Relaxed point defects in ZnIn2SnAs4 (I-42m)

Each is one defect in a periodic cell, named by the atoms that it adds and removes. Nearby atoms may have rearranged, and its site needn't be the most stable one. Unless it was free, the lattice is the bulk crystal's, which may come from another functional.

As in place of one Zn atom (As65In32Sn16Zn15, charge +1), relaxed in r2SCAN+rVV10:
128
Lattice="11.9109 11.9109 0 -11.9109 11.9109 0 0 11.9109 11.9637" pbc="T T T"
Zn -5.95 5.984 0.012
Sn 2.978 14.893 0.004
Sn 3.027 20.79 0.047
As -1.417 4.542 1.403
As -4.516 7.383 1.435
As 1.426 7.388 1.424
As -7.339 10.478 1.423
As -1.413 10.493 1.417
As 4.53 10.495 1.412
As -4.516 13.329 1.428
As 1.427 13.334 1.429
As 7.363 13.343 1.41
As -1.411 16.432 1.418
As 4.545 16.447 1.422
As -7.342 16.475 1.426
As 1.439 19.248 1.432
As -4.526 19.291 1.424
As -1.447 22.327 1.444
As -10.351 13.401 1.54
In 2.98 5.963 2.978
In -0.009 8.929 2.985
In 5.946 8.934 2.971
In -2.972 11.897 2.991
In 2.977 11.909 2.988
In 8.92 11.953 2.983
In -5.946 14.882 2.975
In 0.004 14.878 2.994
In 5.948 14.887 2.997
In 11.885 14.913 3.005
In 2.994 17.838 3.015
In -2.97 17.855 2.972
In 8.937 17.86 2.993
In 0.056 20.798 3.011
In 5.973 20.827 3.01
In 3.046 23.763 3.043
As 1.544 10.359 4.542
As -10.359 16.325 4.54
As -4.406 16.319 4.535
As 7.501 16.318 4.549
As -7.519 19.434 4.547
As -1.571 19.431 4.539
As -4.406 22.276 4.524
As -1.563 7.514 4.555
As -4.408 10.367 4.56
As -7.513 13.486 4.551
As -1.567 13.47 4.555
As 4.389 13.47 4.559
As 1.543 16.308 4.564
As 4.394 19.424 4.566
As 1.555 22.261 4.57
As -1.562 25.386 4.559
Sn 0.008 5.969 5.972
Zn -2.983 8.941 5.976
Zn 2.971 8.954 5.969
Sn -5.96 11.94 5.974
Sn -0.001 11.919 5.968
Sn 5.96 11.922 5.974
Zn -8.943 14.906 5.963
Zn -2.985 14.912 5.966
Zn 2.988 14.909 5.99
Zn 8.932 14.924 5.981
Sn -5.96 17.875 5.964
Sn -0.007 17.887 5.974
Sn 5.956 17.873 5.987
Zn -2.986 20.868 5.959
Zn 2.992 20.855 6.002
Sn -0.005 23.826 5.98
As -1.553 10.356 7.394
As -4.405 13.491 7.389
As 1.559 13.469 7.4
As -7.51 16.314 7.391
As -1.556 16.326 7.393
As 4.411 16.314 7.422
As -10.337 19.425 7.402
As -4.396 19.43 7.38
As 1.56 19.424 7.405
As 7.518 19.423 7.407
As -7.504 22.267 7.406
As -1.554 22.263 7.398
As 4.411 22.283 7.405
As -4.384 25.38 7.396
As 1.562 25.379 7.389
As -1.535 28.224 7.403
In 0.014 14.917 8.941
In 11.861 20.787 8.935
In 8.852 23.771 8.907
In 2.997 11.934 8.96
In -5.966 14.894 8.964
In 8.915 17.833 8.955
In -2.986 17.871 8.954
In 2.965 17.856 8.969
In -5.947 20.836 8.961
In -0.002 20.842 8.963
In 5.934 20.825 8.958
In -2.977 23.812 8.961
In 2.968 23.817 8.962
In -5.943 26.788 8.967
In 0.005 26.784 8.964
In 2.979 29.76 8.966
As -1.583 13.422 10.406
As -4.576 16.486 10.519
As -7.37 19.275 10.518
As -1.435 19.293 10.518
As 4.509 19.292 10.526
As -10.433 22.292 10.501
As -4.534 22.394 10.528
As 1.406 22.408 10.528
As 7.338 22.395 10.532
As -7.367 25.24 10.54
As -1.426 25.238 10.521
As 4.516 25.254 10.517
As -4.545 28.349 10.544
As 1.421 28.346 10.53
As -1.434 31.161 10.524
As 1.409 16.444 10.551
As 0.015 11.946 11.94
Sn 3.029 14.932 11.95
Zn 5.952 17.896 11.944
Sn 8.903 20.812 11.904
Zn 5.927 23.845 11.947
Sn -3.036 14.946 11.961
Zn -0.004 17.906 11.955
Sn -2.973 20.85 11.96
Sn 2.966 20.858 11.951
Zn -5.927 23.828 11.962
Zn -0.001 23.837 11.96
Sn -2.972 26.795 11.952
Zn 0.004 29.762 11.958

As in place of one Zn atom (As65In32Sn16Zn15, charge +2, atomic moments summing to 0.6 μB), relaxed in r2SCAN+rVV10:
128
Lattice="11.9109 11.9109 0 -11.9109 11.9109 0 0 11.9109 11.9637" pbc="T T T"
Zn -5.955 5.969 0.001
Zn 5.959 5.969 0.001
Sn -2.973 8.936 0.008
Zn -5.921 11.92 0.002
Zn 0.002 11.922 0.001
Sn 2.979 14.888 0.007
Sn 8.882 14.941 0.052
Sn 3.032 20.793 0.061
As -1.423 4.565 1.421
As -4.528 7.379 1.428
As 1.429 7.388 1.43
As -7.336 10.485 1.423
As -1.413 10.492 1.42
As 4.532 10.49 1.419
As -4.515 13.335 1.431
As 1.428 13.333 1.43
As 7.35 13.343 1.432
As -7.371 16.444 1.434
As -1.413 16.437 1.42
As 4.541 16.449 1.418
As -4.52 19.295 1.445
As 1.435 19.257 1.433
As -10.421 13.378 1.501
As -1.454 22.353 1.476
In 2.97 5.961 2.984
In -0.005 8.933 2.986
In 5.939 8.936 2.985
In -2.969 11.903 2.988
In 2.979 11.91 2.984
In 8.895 11.98 3.026
In -5.945 14.874 2.985
In 0.005 14.882 2.986
In 5.936 14.906 3.011
In 11.84 14.924 3.026
In -2.966 17.847 2.987
In 2.997 17.845 3.012
In 8.92 17.883 3.009
In 0.074 20.798 3.033
In 5.977 20.827 3.013
In 3.03 23.745 3.036
As 1.554 10.355 4.54
As -10.355 16.306 4.54
As -4.404 16.307 4.547
As -4.404 22.26 4.542
As -1.557 7.52 4.562
As -4.397 10.364 4.556
As -7.518 13.473 4.55
As -1.559 13.47 4.552
As 4.389 13.466 4.561
As 1.547 16.308 4.554
As 7.506 16.317 4.558
As -7.519 19.421 4.557
As -1.568 19.425 4.552
As 4.398 19.426 4.566
As 1.555 22.266 4.588
As -1.564 25.383 4.594
Sn -0.003 5.957 5.979
Zn -2.981 8.941 5.978
Zn 2.974 8.946 5.972
Sn -5.954 11.916 5.982
Sn 0.005 11.915 5.956
Sn 5.959 11.926 5.982
Zn -8.939 14.891 5.976
Zn -2.974 14.895 5.974
Zn 2.988 14.91 5.977
Zn 8.928 14.918 6
Sn -5.954 17.865 5.974
Sn 0.009 17.873 5.983
Sn 5.958 17.873 5.99
Zn 2.997 20.849 6.004
Zn -2.97 20.861 5.981
Sn 0 23.824 6.013
As -1.543 10.363 7.391
As -4.392 13.479 7.405
As 1.564 13.468 7.383
As -7.507 16.305 7.397
As -1.559 16.313 7.41
As 4.409 16.316 7.416
As -10.335 19.42 7.403
As -4.39 19.422 7.39
As 1.561 19.428 7.409
As 7.521 19.427 7.409
As -7.501 22.255 7.409
As -1.553 22.264 7.422
As 4.411 22.277 7.419
As -4.388 25.379 7.409
As 1.565 25.38 7.412
As -1.54 28.225 7.419
In 3.021 11.965 8.936
In 0.058 14.93 8.932
In 11.858 20.797 8.931
In 8.885 23.763 8.929
In 5.975 14.903 8.964
In 8.92 17.85 8.963
In -2.973 17.876 8.968
In 2.993 17.878 8.964
In -5.933 20.843 8.967
In 0.006 20.843 8.978
In 5.946 20.83 8.965
In -2.975 23.821 8.979
In 2.974 23.814 8.978
In 0.002 26.792 8.978
In 5.942 26.79 8.967
In 2.974 29.752 8.967
As -1.505 13.404 10.463
As -4.549 16.455 10.52
As 1.417 16.471 10.544
As -7.375 19.283 10.509
As -1.431 19.296 10.529
As 4.531 19.291 10.54
As -10.429 22.332 10.494
As -4.529 22.395 10.54
As 1.414 22.404 10.542
As 7.351 22.404 10.544
As -7.351 25.244 10.535
As -1.422 25.241 10.532
As 4.522 25.249 10.529
As 1.424 28.348 10.54
As -1.421 31.175 10.532
As -4.535 28.358 10.551
Sn 3.016 14.924 11.91
Sn 8.904 20.812 11.904
As 0.004 11.925 11.959
Zn -0.001 17.906 11.962
Sn 2.974 20.85 11.956
Zn 5.93 23.836 11.96
Sn -2.969 26.797 11.958
Zn 0.006 29.761 11.96
